Relaxed structures: amorphous SiO2/HfO2 with an oxide layer of 75% W and 25% Zr

Each slab has the added oxide between SiO2 below and HfO2 above. Learned potentials melted, quenched and relaxed it. DFT then relaxed only its middle, for up to 12 steps.

A slab (Hf24O118Si24W6Zr2), relaxed in r2SCAN:
174
Lattice="10.5 0 0 0 10.5 0 0 0 31" pbc="T T F"
O 1.498 8.148 5.459
O 4.139 8.991 5.588
O 9.318 9.075 5.56
O 6.758 9.815 5.828
O 3.448 6.298 5.878
Si 2.994 7.885 6.062
Si 0.307 8.926 6.25
O 0.81 10.486 6.353
Si 5.265 9.789 6.514
Si 8.231 9.89 6.487
O 5.073 0.924 6.689
O 8.931 0.849 6.878
O 4.364 3.748 6.919
O 0.397 2.699 7.131
Si 3.603 5.219 7.139
Si 0.012 1.104 7.241
Si 4.455 2.186 7.526
O 2.082 4.79 7.57
O 2.952 1.601 7.724
O 2.825 8.132 7.669
O 10.45 8.149 7.668
O 5.263 8.869 7.892
O 8.076 9.159 7.92
Si 1.056 3.74 8.239
O 4.382 6.175 8.247
O 8.307 6.559 8.339
Si 4.171 7.804 8.528
Si 9.045 8.014 8.498
O 0.596 0.721 8.739
O 5.297 2.321 8.925
O 6.665 4.502 9.04
O 10.365 4.466 9.046
Si 2.056 1.378 9.057
O 1.798 2.936 9.458
Si 7.571 5.733 9.555
Si 6.22 3.201 9.896
O 9.405 8.325 10.05
O 4.057 8.027 10.105
O 2.723 0.542 10.23
O 7.384 2.159 10.303
O 6.758 6.784 10.482
Si 9.937 4.271 10.585
O 8.536 5.054 10.669
O 9.766 2.727 11.058
O 8.9 0.183 11.201
O 5.557 3.833 11.217
Si 8.51 1.735 11.375
Si 9.227 9.11 11.461
O 0.407 5.108 11.57
Si 3.276 0.674 11.749
Si 4.206 8.365 11.674
O 3.849 2.164 11.913
O 4.349 9.962 11.859
Si 6.909 7.205 12.044
O 8.007 8.36 12.227
O 5.488 7.797 12.44
Si 4.631 3.466 12.506
O 3.027 7.544 12.467
O 10.487 8.992 12.457
O 3.92 4.92 12.819
O 2.188 0.291 12.85
O 7.952 1.958 12.882
O 7.105 5.989 13.106
Si 0.323 5.105 13.181
Si 3.144 6.211 13.425
O 0.253 3.529 13.561
O 5.61 2.973 13.709
O 1.61 5.852 13.746
O 9.554 5.824 13.873
Zr 0.976 9.747 13.983
Si 7.116 2.558 14.122
O 2.869 2.885 14.116
Si 8.042 5.49 14.307
O 0.431 1.08 14.64
O 7.838 3.923 14.646
W 1.333 2.677 14.837
O 3.725 6.681 14.881
O 7.116 1.442 15.331
O 2.136 8.851 15.484
O 10.053 9.082 15.551
O 7.7 6.304 15.714
O 0.956 4.114 15.939
O 4.626 0.481 16.413
O 2.174 1.896 16.427
W 3.246 7.481 16.528
O 0.906 6.958 16.75
W 6.224 0.792 16.882
O 4.779 8.03 17.022
W 0.53 8.764 17.005
O 0.642 0.164 17.501
O 3.037 5.991 17.527
W 7.786 5.97 17.539
Zr 1.151 4.995 17.69
O 9.467 5.506 17.825
O 6.743 4.62 17.898
O 6.764 9.909 17.868
O 6.21 2.17 17.992
O 2.354 8.643 17.977
W 1.556 1.697 18.101
O 0.019 2.906 18.189
O 2.564 3.521 18.313
O 9.93 8.433 18.387
O 7.256 7.33 18.561
O 2.842 0.742 18.869
Hf 6.489 3.253 19.732
O 8.279 2.093 19.789
O 0.91 5.02 19.815
Hf 6.396 8.861 19.91
Hf 2.98 9.23 19.888
O 4.874 10.174 19.911
O 4.662 2.343 19.991
O 4.889 4.802 20.009
O 1.307 2.403 20.134
O 8.17 4.631 20.057
O 1.046 10.223 20.102
Hf 9.86 3.335 20.16
O 8.242 9.72 20.192
Hf 3.148 3.568 20.279
O 4.396 7.745 20.296
Hf 10.115 8.869 20.404
O 1.576 7.806 20.658
O 6.724 7.259 21.194
Hf 4.904 6.144 21.431
O 9.707 7.175 21.37
Hf 8.179 0.847 21.494
Hf 4.773 0.97 21.526
Hf 1.038 6.097 21.49
Hf 1.284 1.018 21.632
O 6.534 2.095 21.551
Hf 8.142 5.882 21.597
O 9.922 2.02 21.718
O 2.941 5.147 21.797
O 3.032 2.201 21.879
O 2.995 10.099 21.879
O 9.973 4.715 21.997
O 6.418 10.045 21.963
O 6.431 4.857 22.09
O 9.978 10.03 22.084
O 1.212 0.734 23.666
O 4.697 0.727 23.66
O 8.217 0.729 23.665
O 1.214 5.984 23.66
O 4.714 5.98 23.664
O 8.195 5.983 23.665
O 4.707 3.451 23.847
O 1.208 3.461 23.863
O 8.202 3.457 23.853
O 1.212 8.707 23.853
O 4.711 8.703 23.855
O 8.214 8.707 23.863
Hf 2.96 4.574 24.144
Hf 6.452 4.576 24.148
Hf 9.955 4.572 24.146
Hf 2.961 9.824 24.146
Hf 6.46 9.818 24.144
Hf 9.964 9.825 24.152
Hf 1.209 1.988 25.249
Hf 4.705 1.987 25.241
Hf 8.205 1.99 25.244
Hf 1.212 7.24 25.243
Hf 4.71 7.236 25.247
Hf 8.209 7.236 25.249
O 2.956 0.696 25.621
O 6.455 0.696 25.608
O 9.962 0.698 25.623
O 2.962 5.947 25.615
O 6.455 5.944 25.626
O 9.957 5.947 25.612
O 2.962 3.138 25.672
O 6.452 3.136 25.672
O 9.951 3.137 25.671
O 2.96 8.389 25.673
O 6.459 8.386 25.675
O 9.965 8.386 25.675

A slab (Hf24O118Si24W6Zr2), relaxed in r2SCAN:
174
Lattice="10.5 0 0 0 10.5 0 0 0 31" pbc="T T F"
O 9.98 6.447 5.481
O 8.835 9.25 5.502
O 1.002 4.284 5.827
O 8.344 1.584 5.909
Si 9.176 7.733 6.12
O 3.7 4.014 6.245
O 8.813 4.104 6.223
O 4.013 0.08 6.283
O 2.123 1.965 6.348
Si 10.143 5.045 6.322
O 7.734 7.048 6.312
O 5.351 8.254 6.276
Si 8.335 0.041 6.431
O 6.27 3.27 6.493
Si 7.845 2.907 6.744
Si 2.203 3.553 6.653
O 1.362 9.98 6.707
O 6.756 10.362 6.77
Si 2.582 0.539 6.935
O 5.545 5.747 6.863
Si 5.262 9.753 6.899
Si 6.294 7.138 6.993
Si 5.084 4.227 7.061
O 10.095 8.07 7.417
O 9.394 0.018 7.686
Si 0.196 9.522 7.772
O 10.331 5.324 7.924
O 1.98 3.914 8.241
O 7.871 2.614 8.359
O 2.798 0.661 8.535
O 6.611 7.559 8.54
O 4.989 9.603 8.486
O 4.756 4.007 8.631
Si 0.583 4.335 8.971
O 10.26 2.956 9.143
O 0.914 9.46 9.221
Si 5.994 8.73 9.466
Si 8.77 2.701 9.682
Si 2.279 10.131 9.742
Si 4.554 4.663 10.086
O 3.645 6.038 10.077
O 3.031 8.731 10.056
O 7.139 9.673 10.073
O 8.502 1.304 10.403
O 0.936 4.934 10.414
O 5.309 8.022 10.739
O 8.51 3.843 10.81
Si 3.773 7.523 10.794
O 5.811 1.318 10.889
O 5.909 5.161 10.856
Si 7.215 0.503 10.96
O 4.051 3.365 10.961
O 2.105 0.432 11.128
Si 4.985 2.348 11.849
O 1.228 2.729 11.936
Si 1.1 4.334 11.918
Si 1.269 1.153 12.316
O 3.288 7.415 12.339
O 10.254 0.57 12.354
Si 8.777 4.082 12.411
O 7.618 0.26 12.516
Si 6.126 4.885 12.452
O 6.044 3.281 12.644
O 2.391 4.988 12.599
O 10.228 4.735 12.682
O 7.658 5.162 12.902
O 4.197 1.622 13.024
Si 8.916 1.007 13.124
O 8.766 2.631 13.174
O 4.924 5.597 13.287
Si 3.37 6.085 13.254
O 1.813 0.913 13.821
O 8.992 0.503 14.699
Zr 3.349 1.62 14.804
O 2.793 6.303 14.768
O 2.493 3.555 15.006
O 7.035 2.119 15.594
O 4.605 10.457 15.594
O 6.533 4.993 15.852
O 0.314 5.124 15.866
W 2.161 5.03 16.008
W 8.65 1.513 16.194
O 10.152 2.447 16.249
O 4.749 2.805 16.199
O 0.035 8.181 16.373
O 7.015 7.855 16.515
W 6.326 3.594 16.774
O 2.73 1.182 16.851
O 3.648 4.919 17.043
O 2.789 8.839 17.048
W 4.041 10.235 17.254
O 8.134 3.208 17.427
O 1.548 3.677 17.506
Hf 10.028 4.201 17.478
O 8.495 0.479 17.615
O 8.791 5.879 17.622
O 1.655 6.348 17.676
W 1.113 8.206 17.677
Hf 3.374 2.943 17.927
W 7.73 7.293 17.951
O 5.324 9.421 18.209
O 4.69 1.256 18.301
O 5.707 4.141 18.435
O 0.78 9.847 18.423
O 8.656 8.583 18.675
O 10.432 4.565 19.445
O 6.489 6.882 19.375
O 0.502 7.473 19.447
O 10.219 1.835 19.633
O 2.668 1.986 19.62
O 3.24 4.389 19.581
Hf 8.584 0.536 19.724
O 6.847 1.692 19.708
O 3.375 6.92 19.753
O 3.275 9.923 19.776
Hf 4.903 5.575 19.867
Hf 1.583 5.677 19.865
Hf 5.298 0.232 20.058
Zr 1.396 0.365 20.138
O 7.12 9.754 20.401
O 9.906 9.953 20.719
Hf 10.159 3.184 21.146
O 8.378 4.13 21.144
O 5.126 4.084 21.201
Hf 3.27 8.326 21.216
Hf 6.857 2.937 21.283
Hf 3.15 3.021 21.26
Hf 6.71 7.997 21.257
Hf 10.366 8.144 21.268
O 1.486 4.204 21.407
O 5.028 9.231 21.487
O 4.91 1.545 21.614
O 5.122 6.702 21.648
O 8.548 7.231 21.649
O 1.588 9.353 21.554
O 8.526 1.599 21.679
O 1.51 6.802 21.667
O 1.5 1.657 21.769
O 3.265 2.751 23.348
O 10.266 2.752 23.344
O 6.769 2.756 23.35
O 3.28 8.005 23.355
O 6.776 8.007 23.36
O 10.271 8.002 23.357
O 3.271 0.229 23.545
O 10.271 0.228 23.539
O 3.271 5.482 23.543
O 6.771 5.482 23.55
O 10.271 5.481 23.543
O 6.772 0.232 23.551
Hf 1.52 1.346 23.829
Hf 5.02 1.347 23.836
Hf 8.522 1.347 23.832
Hf 1.522 6.597 23.837
Hf 5.023 6.598 23.842
Hf 8.523 6.601 23.843
Hf 3.268 4.011 24.929
Hf 6.77 4.012 24.934
Hf 10.269 4.011 24.927
Hf 3.272 9.263 24.937
Hf 6.773 9.264 24.941
Hf 10.273 9.265 24.935
O 1.518 2.722 25.298
O 5.018 2.721 25.303
O 8.52 2.723 25.301
O 1.525 7.973 25.306
O 5.023 7.975 25.311
O 8.523 7.974 25.314
O 1.52 5.161 25.358
O 5.017 5.161 25.365
O 8.522 5.162 25.363
O 1.519 10.415 25.36
O 5.019 10.414 25.365
O 8.526 10.415 25.362

A slab (Hf24O118Si24W6Zr2), relaxed in r2SCAN:
174
Lattice="10.5 0 0 0 10.5 0 0 0 30" pbc="T T F"
O 6.786 10.088 5.065
O 1.712 0.873 5.193
O 9.535 0.22 5.27
O 4.285 0.281 5.258
O 4.627 8.132 5.324
O 7.779 2.079 5.624
O 3.583 2.873 5.617
O 4.343 5.45 5.572
O 2.183 6.984 5.64
Si 5.308 9.598 5.675
Si 8.001 0.454 5.803
Si 3.167 1.306 5.826
O 9.868 6.897 5.949
Si 0.483 0.132 6.005
Si 3.774 6.914 6.036
O 8.024 4.979 6.216
O 0.832 9.074 6.278
Si 4.42 4.039 6.399
Si 0.841 7.464 6.427
Si 7.532 3.424 6.548
O 5.934 3.531 6.606
Si 8.569 6.41 6.838
O 7.524 7.674 7.08
O 5.565 9.463 7.272
O 7.997 10.326 7.332
O 3.092 1.121 7.431
O 0.487 0.898 7.452
O 3.866 6.94 7.68
Si 7.041 9.083 7.834
O 8.294 2.97 7.899
O 3.903 4.361 7.914
O 1.005 6.893 7.951
O 9.058 6.115 8.349
Si 1.804 0.98 8.396
Si 3.947 5.738 8.787
Si 10.281 6.916 9.088
O 2.004 10.085 9.192
O 5.494 5.66 9.372
O 6.902 8.883 9.414
O 1.551 2.143 9.485
Si 8.163 2.665 9.492
O 9.88 8.473 9.474
O 4.433 9.876 9.755
O 7.614 1.188 9.952
O 7.059 3.695 10.03
O 3.116 6.127 10.112
O 9.61 2.794 10.2
Si 5.679 9.132 10.438
Si 6.509 5.129 10.492
O 0.125 6.181 10.486
Si 2.98 9.928 10.456
O 0.062 0.322 10.675
Si 0.404 1.926 10.651
Si 9.949 9.338 10.874
O 7.738 6.067 10.999
O 5.183 7.719 11.039
Si 3.662 7.204 11.235
O 2.709 8.5 11.168
Si 7.493 0.448 11.399
O 2.839 0.598 11.571
O 8.539 9.727 11.56
O 6.106 10.155 11.603
O 0.168 8.333 11.939
Si 0.069 6.702 12.037
O 0.968 2.361 12.075
O 5.958 4.957 12.053
O 3.039 3.902 12.517
O 7.561 1.56 12.579
O 3.651 6.506 12.672
W 2.877 2.055 12.807
O 1.183 5.795 12.786
W 7.554 5.569 12.932
O 9.217 6.425 12.908
O 4.549 1.784 13.173
Si 2.667 5.34 13.176
O 8.121 4.012 13.415
W 7.066 1.969 14.344
O 2.1 1.869 14.399
O 6.837 6.478 14.354
O 0.919 7.792 14.539
O 3.01 5.172 14.775
O 10.386 10.435 14.768
O 6.073 3.257 14.866
O 6.336 0.409 14.992
Hf 0.205 1.992 15.277
O 8.581 1.958 15.301
W 10.459 8.8 15.52
O 10.401 3.925 15.658
O 8.789 8.09 15.761
O 3.746 10.453 15.836
O 3.491 7.639 16.206
W 3.721 5.964 16.307
Zr 7.26 6.902 16.34
W 5.256 0.003 16.593
O 8.224 5.226 16.601
O 5.491 5.735 16.837
Si 9.729 4.691 16.9
O 6.131 8.825 16.901
O 0.71 1.645 17.021
O 5.69 1.699 17.111
O 0.759 8.897 17.102
O 0.058 6.016 17.348
O 2.762 5.367 17.622
O 9.89 3.786 18.338
O 4.679 10.331 18.491
O 7.379 7.088 18.662
O 10.016 0.147 18.941
O 2.082 0.213 18.924
O 4.741 3.679 18.861
O 7.239 3.682 18.9
O 4.783 7.138 18.938
O 7.183 0.18 18.972
Hf 0.767 1.836 18.998
O 1.911 3.546 19.047
Hf 0.996 5.362 19.001
Hf 6.05 2.027 19.089
O 1.816 7.245 19.112
Hf 0.884 9.085 19.118
Hf 5.855 5.346 19.157
Zr 5.987 8.828 19.157
Hf 8.617 0.209 20.349
Hf 8.665 3.725 20.297
O 9.806 5.525 20.258
O 9.797 8.603 20.275
Hf 3.424 0.146 20.418
O 9.795 2.081 20.435
Hf 3.388 3.596 20.42
Hf 8.531 7.102 20.417
Hf 3.379 7.161 20.436
O 4.605 1.8 20.492
O 4.538 5.383 20.68
O 4.577 8.943 20.657
O 7.331 1.944 20.828
O 7.234 5.422 20.818
O 7.296 8.842 20.82
O 2.071 1.847 20.885
O 2.071 5.385 20.859
O 2.049 8.997 20.885
O 3.202 0.156 22.516
O 8.451 0.153 22.514
O 3.202 3.659 22.517
O 8.453 3.655 22.513
O 3.203 7.157 22.515
O 8.451 7.153 22.514
O 0.674 0.156 22.711
O 5.923 0.154 22.709
O 0.674 3.655 22.712
O 5.924 3.654 22.71
O 0.674 7.156 22.71
O 5.923 7.154 22.709
Hf 1.786 1.906 23
Hf 7.036 1.904 22.996
Hf 1.787 5.407 23
Hf 7.037 5.404 22.996
Hf 1.788 8.906 22.998
Hf 7.036 8.905 22.996
Hf 4.45 0.153 24.1
Hf 9.7 0.153 24.1
Hf 4.451 3.654 24.101
Hf 9.699 3.654 24.099
Hf 4.45 7.154 24.099
Hf 9.699 7.154 24.099
O 0.345 1.904 24.523
O 3.153 1.907 24.474
O 5.595 1.904 24.522
O 8.402 1.907 24.471
O 0.343 5.404 24.521
O 3.153 5.411 24.475
O 5.595 5.403 24.521
O 8.403 5.406 24.472
O 0.345 8.905 24.523
O 3.153 8.907 24.475
O 5.596 8.903 24.519
O 8.402 8.905 24.471

A slab (Hf24O118Si24W6Zr2), relaxed in r2SCAN:
174
Lattice="10.5 0 0 0 10.5 0 0 0 30" pbc="T T F"
O 7.659 10.104 5.144
O 9.969 1.146 5.241
O 10.209 9.089 5.153
O 5.078 9.391 5.218
O 5.818 1.536 5.258
O 4.571 6.675 5.334
O 2.568 8.235 5.354
O 1.618 2.688 5.504
Si 6.171 0 5.719
O 4.926 4.071 5.705
O 2.42 5.132 5.745
Si 9.177 10.267 5.674
Si 4.148 8.184 5.808
O 7.561 3.459 5.893
Si 1.2 8.951 5.868
O 1.77 10.483 5.879
Si 0.911 1.338 6.01
Si 6.017 2.934 6.098
Si 4.015 5.354 6.123
Si 1.333 4.062 6.338
O 10.188 4.301 6.345
Si 8.727 3.839 6.982
O 0.701 8.116 7.172
O 6.209 0.022 7.349
O 9.097 10.41 7.314
O 4.386 8.223 7.43
O 0.667 1.459 7.609
O 5.759 2.565 7.668
O 4.184 5.686 7.731
O 8.077 5.046 7.843
O 1.819 3.884 7.86
O 8.884 2.545 7.956
Si 9.695 1.157 8.2
Si 5.887 1.155 8.459
Si 4.749 7.035 8.491
O 6.361 6.863 8.701
Si 0.97 7.788 8.706
O 1.417 6.22 8.944
Si 7.369 5.665 9.142
O 2.181 8.793 9.094
Si 1.817 4.661 9.263
O 4.618 0.787 9.394
O 7.064 1.02 9.542
O 9.554 1.112 9.804
O 10.3 8.16 9.776
O 6.372 4.647 9.909
O 4.118 7.383 9.964
O 3.221 4.412 10.072
O 0.697 3.896 10.16
O 8.613 5.963 10.153
Si 2.938 8.399 10.469
Si 8.14 1.472 10.621
Si 4.248 0.634 10.97
O 3.45 9.752 11.155
O 3.421 1.968 11.311
O 7.589 2.866 11.264
Si 6.578 4.149 11.435
O 1.784 7.735 11.438
Si 0.192 8.2 11.376
Si 3.506 3.585 11.461
Si 8.936 5.761 11.747
Si 0.641 3.581 11.759
O 8.47 0.592 11.929
O 0.19 9.719 11.946
O 0.26 2.023 12.05
O 5.043 3.908 11.977
O 5.446 0.49 12.106
O 9.98 4.606 12.249
O 9.668 7.184 12.153
O 2.149 3.913 12.35
O 7.452 5.257 12.292
Si 10.023 0.612 12.427
O 6.998 8.849 13.149
W 5.92 10.04 13.671
O 4.4 9.031 13.875
O 9.936 0.62 14.035
O 7.133 0.795 14.444
O 3.429 3.122 14.919
O 3.241 6.002 14.936
O 9.024 5.799 15.291
O 6.184 6.875 15.399
Hf 4.415 7.586 15.412
O 8.617 9.34 15.418
W 8.778 0.692 15.482
O 0.815 4.174 15.483
O 9.023 2.59 15.596
W 2.621 4.429 15.67
O 5.749 9.645 15.753
Zr 8.001 7.516 16.041
O 1.328 8.884 16.243
W 9.409 4.349 16.285
O 10.178 0.539 16.716
O 7.578 0.642 17.089
O 7.889 4.288 17.243
O 3.88 7.904 17.219
O 3.103 4.436 17.367
O 4.962 0.984 17.542
O 9.297 7.481 17.544
W 1 9.954 17.528
W 6.092 10.114 17.503
O 2.285 0.671 17.578
O 6.869 8.293 17.64
O 10.249 4.748 17.801
O 1.852 9.066 19.009
O 4.76 9.621 19.029
O 9.985 9.9 18.991
O 4.809 6.077 19.139
Hf 3.599 1.215 19.227
O 9.915 2.529 19.215
O 4.708 2.873 19.205
Hf 3.614 7.752 19.192
Hf 8.485 8.077 19.219
O 7.418 2.598 19.341
O 2.222 2.765 19.333
Zr 8.615 4.286 19.301
O 2.215 6.211 19.304
O 7.28 9.97 19.283
O 7.715 6.184 19.397
Hf 3.477 4.493 19.541
Hf 8.714 1.004 19.717
O 10.122 7.777 20.486
O 10.21 4.602 20.62
Hf 0.798 2.706 20.703
Hf 6.119 6.179 20.743
O 4.893 0.96 20.849
Hf 6.024 2.745 20.8
Hf 0.92 6.238 20.813
Hf 0.833 9.613 20.774
Hf 5.939 9.668 20.849
O 2.193 0.728 20.908
O 4.875 7.91 20.88
O 10.154 0.874 21.122
O 4.909 4.497 21.083
O 2.184 4.447 21.246
O 7.449 4.393 21.187
O 7.396 8.061 21.162
O 7.423 0.942 21.31
O 2.129 7.988 21.283
O 1.027 2.687 22.884
O 6.277 2.689 22.888
O 1.032 6.19 22.887
O 6.28 6.188 22.887
O 1.03 9.692 22.887
O 6.28 9.691 22.889
O 3.555 2.689 23.086
O 8.806 2.688 23.084
O 3.559 6.187 23.085
O 8.808 6.188 23.082
O 3.558 9.689 23.085
O 8.807 9.689 23.091
Hf 2.445 0.938 23.37
Hf 7.695 0.938 23.373
Hf 2.445 4.439 23.371
Hf 7.694 4.438 23.37
Hf 2.447 7.938 23.37
Hf 7.696 7.938 23.372
Hf 5.03 2.688 24.475
Hf 10.282 2.687 24.471
Hf 5.033 6.187 24.474
Hf 10.281 6.187 24.472
Hf 5.032 9.689 24.474
Hf 10.284 9.687 24.475
O 1.08 0.939 24.844
O 6.328 0.94 24.846
O 1.077 4.438 24.842
O 6.328 4.437 24.844
O 1.079 7.94 24.843
O 6.329 7.937 24.845
O 3.887 0.939 24.897
O 9.138 0.94 24.899
O 3.886 4.439 24.899
O 9.136 4.438 24.895
O 3.888 7.939 24.896
O 9.138 7.936 24.898

A slab (Hf24O118Si24W6Zr2), relaxed in r2SCAN:
174
Lattice="10.5 0 0 0 10.5 0 0 0 31" pbc="T T F"
O 7.376 3.233 5.274
O 6.539 0.26 5.682
Si 7.037 1.801 6.059
O 9.09 5.178 6.174
O 6.461 5.6 6.228
Si 7.638 4.477 6.314
O 8.537 1.467 6.587
O 10.352 9.984 6.643
O 4.227 7.091 6.687
O 6.605 8.215 6.746
O 5.668 2.308 6.798
O 0.634 2.072 6.867
O 10.481 7.232 6.902
Si 6.073 9.755 6.898
O 4.453 9.65 7.035
Si 5.798 6.813 7.057
Si 9.944 0.983 7.173
O 2.06 8.692 7.169
O 3.15 3.108 7.264
O 0.946 4.693 7.275
Si 10.15 5.696 7.299
Si 0.469 8.68 7.419
Si 3.575 8.362 7.505
Si 1.544 3.213 7.605
O 7.687 3.846 7.812
Si 4.573 2.698 7.924
O 6.627 10.364 8.314
O 5.784 6.479 8.664
O 9.738 0.863 8.774
O 5.279 3.87 8.839
O 9.519 5.755 8.792
O 4.537 1.378 8.88
O 0.088 8.867 9.001
O 3.736 7.984 9.094
O 1.504 2.949 9.192
Si 6.876 3.673 9.197
Si 5.978 0.838 9.446
O 6.969 2.126 9.708
Si 4.787 6.967 9.842
Si 10.438 10.304 9.785
O 1.436 0.39 10.064
O 7.487 4.745 10.236
Si 8.903 5.561 10.257
Si 1.671 1.949 10.454
O 4.057 5.734 10.619
O 5.769 0.03 10.804
O 8.776 6.98 11.026
O 5.699 7.699 10.955
O 9.917 4.624 11.091
O 9.589 10.322 11.147
O 3.098 2.12 11.161
O 0.484 2.307 11.506
Si 10.203 3.51 12.194
Si 3.682 5.498 12.193
O 2.095 5.916 12.253
Si 5.933 0.16 12.408
Si 8.757 7.329 12.625
Si 5.754 7.642 12.579
O 7.506 0.423 12.725
Si 3.644 2.32 12.683
O 3.898 3.965 12.748
Si 9.037 10.385 12.68
O 5.023 1.433 12.88
O 8.864 3.034 13.011
O 4.596 6.578 13.035
O 7.209 7.075 13.083
O 9.099 8.825 13.092
O 5.525 9.2 13.053
O 9.993 6.463 13.242
O 0.601 4.145 13.407
Si 0.939 5.74 13.375
O 2.545 1.703 13.696
O 9.923 0.753 13.757
O 1.672 6.25 14.716
W 9.163 2.54 14.824
O 1.767 9.022 14.814
Zr 1.446 0.593 14.973
O 7.889 1.648 15.48
O 0.197 2.196 15.725
O 8.829 4.215 15.656
W 1.453 7.613 15.978
O 10.237 7.778 16.141
O 4.239 5.63 16.278
O 2.743 0.72 16.366
O 0.061 10.353 16.66
O 7.071 6.167 16.768
O 1.963 3.612 16.925
O 5.095 8.657 16.957
O 8.065 8.693 17.242
W 8.118 4.863 17.34
O 1.678 6.15 17.255
O 2.43 8.53 17.316
W 3.267 5.048 17.541
Hf 3.989 10.19 17.483
W 9.681 9.304 17.774
O 5.35 1.067 17.85
O 6.959 3.687 17.893
O 9.609 3.374 17.96
Hf 6.444 7.85 18.022
W 0.809 3.01 18.181
O 4.193 3.652 18.171
O 0.222 8.153 18.644
O 8.775 5.771 18.751
O 3.537 6.256 19.011
O 1.076 1.495 19.142
O 9.165 10.314 19.144
Zr 5.761 2.396 19.159
O 3.411 9.743 19.332
O 1.254 4.226 19.396
Hf 2.212 8.012 19.403
O 6.235 6.511 19.577
O 6.46 9.188 19.561
O 7.422 1.466 20.234
O 4.582 1.373 20.497
O 4.879 4.042 20.476
O 7.764 4.141 20.599
O 1.193 6.743 20.733
O 1.086 9.344 20.705
Hf 7.883 6.061 20.796
Hf 7.808 9.967 20.786
Hf 4.583 6.049 20.876
O 3.772 7.92 21.001
O 8.787 8.041 21.035
Hf 0.925 1.071 21.213
Hf 4.368 9.88 21.214
O 10.171 2.783 21.435
O 2.17 2.698 21.534
Hf 0.989 4.467 21.462
Hf 8.011 2.655 21.764
Hf 0.161 8.018 21.784
O 9.612 0.225 21.95
Hf 4.25 2.852 21.869
O 2.728 0.244 22.04
O 2.881 5.21 21.979
O 9.749 5.642 21.981
O 6.25 5.955 22.022
O 6.2 10.239 21.995
O 6.155 2.538 22.41
O 0.941 4.07 23.626
O 4.436 4.071 23.625
O 7.938 4.075 23.62
O 0.936 9.321 23.623
O 4.444 9.322 23.621
O 7.935 9.323 23.623
O 0.937 1.346 23.823
O 4.441 1.346 23.817
O 7.939 1.351 23.808
O 0.941 6.596 23.819
O 4.439 6.598 23.815
O 7.938 6.599 23.816
Hf 2.688 0.234 24.106
Hf 6.191 0.231 24.106
Hf 9.686 0.233 24.107
Hf 2.689 5.481 24.111
Hf 6.187 5.483 24.106
Hf 9.688 5.485 24.106
Hf 0.938 2.819 25.21
Hf 4.44 2.816 25.208
Hf 7.938 2.817 25.202
Hf 0.939 8.067 25.206
Hf 4.44 8.067 25.206
Hf 7.938 8.068 25.207
O 2.69 1.668 25.634
O 6.193 1.667 25.631
O 9.684 1.67 25.634
O 2.688 4.109 25.585
O 6.187 4.108 25.576
O 9.687 4.111 25.578
O 2.69 6.92 25.634
O 6.187 6.917 25.633
O 9.688 6.919 25.632
O 2.689 9.361 25.575
O 6.188 9.36 25.582
O 9.683 9.361 25.579
